Relaxed surfaces of PdTe4 (Pmna)

Miller indices refer to the conventional cell with roughly a = 7.4 Å, b = 7.2 Å, c = 5.5 Å. A slab's termination, or an adsorbate's site, needn't be the most stable one. Unless it was free, the lattice is the bulk crystal's, which may come from another functional.

A (010) slab with PdTe2 beyond the crystal's formula (Pd8Te30), relaxed in r2SCAN+rVV10:
38
Lattice="5.4518 0 0 0 14.7151 0 0 0 25.3864" pbc="T T F"
Te 1.262 3.776 7.145
Te 1.262 10.939 7.145
Te 2.118 0 7.171
Te 4.417 1.827 7.718
Te 4.417 12.888 7.718
Te 4.683 5.555 7.863
Te 4.683 9.16 7.863
Pd 3.101 3.723 9.145
Pd 3.101 10.992 9.145
Pd 0.357 0 9.21
Pd 0.378 7.358 9.439
Te 1.76 1.859 10.619
Te 1.76 12.856 10.619
Te 1.808 5.531 10.693
Te 1.808 9.184 10.693
Te 4.057 0 11.233
Te 4.849 3.658 11.19
Te 4.849 11.057 11.19
Te 4.007 7.358 11.54
Te 1.445 0 13.847
Te 0.603 3.7 14.196
Te 1.394 7.358 14.153
Te 0.603 11.015 14.196
Te 3.644 1.827 14.694
Te 3.644 12.888 14.694
Te 3.692 5.498 14.768
Te 3.692 9.217 14.768
Pd 5.074 0 15.947
Pd 2.351 3.634 16.242
Pd 5.095 7.358 16.177
Pd 2.351 11.081 16.242
Te 0.769 1.803 17.524
Te 0.769 12.912 17.524
Te 1.035 5.53 17.669
Te 1.035 9.185 17.669
Te 4.19 3.582 18.241
Te 3.333 7.358 18.215
Te 4.19 11.134 18.241

A (010) slab with PdTe2 beyond the crystal's formula (Pd8Te30), relaxed in r2SCAN+rVV10:
38
Lattice="7.3576 0 0 0 10.9035 0 0 0 25.3864" pbc="T T F"
Te 3.679 4.251 7.129
Te 3.679 9.55 7.131
Te 0 3.331 7.153
Te 1.807 0.861 7.735
Te 5.55 0.861 7.735
Te 1.844 6.294 7.836
Te 5.514 6.294 7.836
Pd 3.679 2.333 9.116
Pd 3.679 7.78 9.161
Pd 0 4.989 9.303
Pd 0 10.555 9.281
Te 1.81 9.126 10.584
Te 5.547 9.126 10.584
Te 1.86 3.605 10.695
Te 5.497 3.605 10.695
Te 3.679 0.566 11.167
Te 3.679 6.046 11.218
Te 0 6.8 11.299
Te 0 1.449 11.392
Te 0 9.454 13.994
Te 0 4.103 14.087
Te 3.679 4.857 14.168
Te 3.679 10.338 14.219
Te 1.86 7.298 14.692
Te 5.497 7.298 14.692
Te 1.81 1.778 14.802
Te 5.547 1.778 14.802
Pd 0 0.349 16.105
Pd 0 5.914 16.083
Pd 3.679 3.123 16.226
Pd 3.679 8.571 16.27
Te 1.844 4.61 17.551
Te 5.514 4.61 17.551
Te 1.807 10.043 17.651
Te 5.55 10.043 17.651
Te 0 7.573 18.234
Te 3.679 1.354 18.256
Te 3.679 6.653 18.257

A (010) slab with Te2 beyond the crystal's formula (Pd8Te34), relaxed in r2SCAN+rVV10:
42
Lattice="7.3576 0 0 0 10.9035 0 0 0 32.4343" pbc="T T F"
Te 5.284 4.439 8.74
Te 0.026 4.07 10.486
Te 7.184 9.473 10.619
Te 3.7 10.3 10.664
Te 3.493 4.817 10.796
Te 5.623 1.658 11.235
Te 1.687 7.424 11.25
Te 5.366 7.271 11.291
Te 1.954 1.451 11.404
Pd 7.274 5.849 12.578
Pd 7.316 0.248 12.738
Pd 3.767 2.967 12.723
Pd 3.595 8.616 12.783
Te 1.857 4.496 13.983
Te 5.554 4.429 14.148
Te 1.694 9.788 14.288
Te 5.404 9.998 14.253
Te 0.057 2.123 14.667
Te 3.668 6.733 14.702
Te 7.289 7.469 14.737
Te 3.656 1.325 14.835
Te 3.701 9.578 17.599
Te 0.068 3.434 17.697
Te 3.69 4.17 17.732
Te 7.301 8.781 17.767
Te 5.663 1.115 18.147
Te 1.953 0.906 18.182
Te 1.804 6.474 18.286
Te 5.5 6.408 18.451
Pd 3.763 2.288 19.651
Pd 3.591 7.936 19.712
Pd 0.041 10.655 19.696
Pd 0.083 5.055 19.857
Te 5.404 9.453 21.03
Te 1.992 3.633 21.143
Te 5.671 3.48 21.184
Te 1.735 9.245 21.2
Te 3.865 6.087 21.638
Te 3.658 0.604 21.77
Te 0.173 1.43 21.816
Te 7.331 6.833 21.948
Te 2.074 6.464 23.694

A (010) slab with Te4 beyond the crystal's formula (Pd8Te36), relaxed in r2SCAN+rVV10:
44
Lattice="5.4518 0 0 0 14.7151 0 0 0 32.4343" pbc="T T F"
Te 0.957 4.223 7.922
Te 3.912 5.384 8.016
Te 1.227 11.059 10.634
Te 1.149 3.579 10.686
Te 2.029 7.405 10.674
Te 1.977 14.679 10.663
Te 4.328 9.2 11.248
Te 4.374 12.841 11.247
Te 4.198 1.716 11.268
Te 4.296 5.569 11.31
Pd 2.991 3.677 12.701
Pd 0.28 7.378 12.726
Pd 2.979 11.041 12.68
Pd 0.245 14.686 12.713
Te 1.692 5.545 14.127
Te 1.612 1.831 14.151
Te 1.622 9.25 14.177
Te 1.67 12.889 14.159
Te 3.976 7.348 14.748
Te 4.73 11.007 14.718
Te 4.774 3.663 14.799
Te 3.951 14.694 14.765
Te 0.678 3.695 17.635
Te 1.476 0.009 17.686
Te 1.501 7.378 17.669
Te 0.722 11.065 17.716
Te 3.76 1.813 18.307
Te 3.84 5.527 18.283
Te 3.782 9.184 18.275
Te 3.83 12.822 18.258
Pd 2.461 3.681 19.733
Pd 5.207 7.386 19.721
Pd 5.172 14.695 19.708
Pd 2.473 11.032 19.755
Te 1.156 1.788 21.125
Te 1.254 5.641 21.166
Te 1.078 9.232 21.187
Te 1.124 12.873 21.186
Te 4.303 3.778 21.748
Te 3.475 7.394 21.771
Te 4.225 11.014 21.8
Te 3.423 14.667 21.76
Te 1.539 1.974 24.418
Te 4.495 3.134 24.513

A (010) slab with Te18 beyond the crystal's formula (Pd4Te34), relaxed in r2SCAN+rVV10:
38
Lattice="9.1573 0 0 2.6658 8.7606 0 0 0 31.1716" pbc="T T F"
Te 0.886 2.457 8.207
Te 5.817 2.874 8.914
Te 10.16 6.521 9.345
Te 3.647 0.042 9.358
Te 7.905 1.171 9.432
Te 4.573 6.593 9.799
Te 1.547 4.015 10.36
Te 6.193 4.721 10.98
Te 8.32 7.896 10.966
Te 3.841 1.137 13.491
Te 7.256 2.636 13.521
Te 3.966 7.106 13.545
Te 9.726 5.474 13.555
Te 0.826 1.893 14.144
Te 3.848 3.964 14.096
Te 6.683 6.301 14.114
Te 9.831 8.293 14.168
Pd 6.15 4.055 15.527
Pd 7.513 8.448 15.54
Pd 1.573 4.044 15.602
Pd 2.938 8.44 15.63
Te 5.611 1.827 17.017
Te 8.41 4.189 17.028
Te 2.333 6.194 17.029
Te 5.244 8.511 17.018
Te 2.625 2.605 17.627
Te 5.084 5.44 17.571
Te 8.46 7.037 17.613
Te 8.357 1.09 17.667
Te 1.422 4.653 20.199
Te 3.673 7.834 20.209
Te 6.08 3.959 20.86
Te 9.078 6.589 21.409
Te 8.2 0.003 21.846
Te 3.246 1.129 21.753
Te 5.514 6.473 21.836
Te 1.159 2.824 22.295
Te 5.383 2.399 22.991

A (010) slab with C added as an adsorbate (CPd4Te16), relaxed in RPBE with the first 14 atoms held:
21
Lattice="5.4518 0 0 0 7.3576 0 0 0 25.4775" pbc="T T F"
Te 1.735 0 4.243
Te 0.99 3.679 4.243
Te 4.089 1.839 4.856
Te 4.089 5.518 4.856
Pd 0 0 6.365
Pd 2.726 3.679 6.365
Te 1.363 1.839 7.874
Te 1.363 5.518 7.874
Te 3.716 0 8.488
Te 4.462 3.679 8.488
Te 1.736 0 14.49
Te 0.99 3.679 14.49
Te 4.089 1.839 15.104
Te 4.089 5.518 15.104
Pd 2.741 3.651 16.516
Pd 0.065 0.046 16.685
Te 1.206 5.331 18.016
Te 1.586 1.878 18.137
Te 3.804 0.363 19.001
C 2.823 5.898 19.242
Te 3.903 4.606 20.405

A (010) slab with C added as an adsorbate (CPd4Te16), relaxed in RPBE with the first 14 atoms held:
21
Lattice="5.4518 0 0 0 7.3576 0 0 0 25.4775" pbc="T T F"
Te 1.735 0 4.243
Te 0.99 3.679 4.243
Te 4.089 1.839 4.856
Te 4.089 5.518 4.856
Pd 0 0 6.365
Pd 2.726 3.679 6.365
Te 1.363 1.839 7.874
Te 1.363 5.518 7.874
Te 3.716 0 8.488
Te 4.462 3.679 8.488
Te 1.736 0 14.49
Te 0.99 3.679 14.49
Te 4.089 1.839 15.104
Te 4.089 5.518 15.104
Pd 0.048 0 16.588
Pd 2.635 3.68 16.592
Te 1.697 5.491 18.441
Te 1.704 1.879 18.459
C 3.001 3.683 18.672
Te 3.958 0.001 18.782
Te 4.76 3.703 19.781
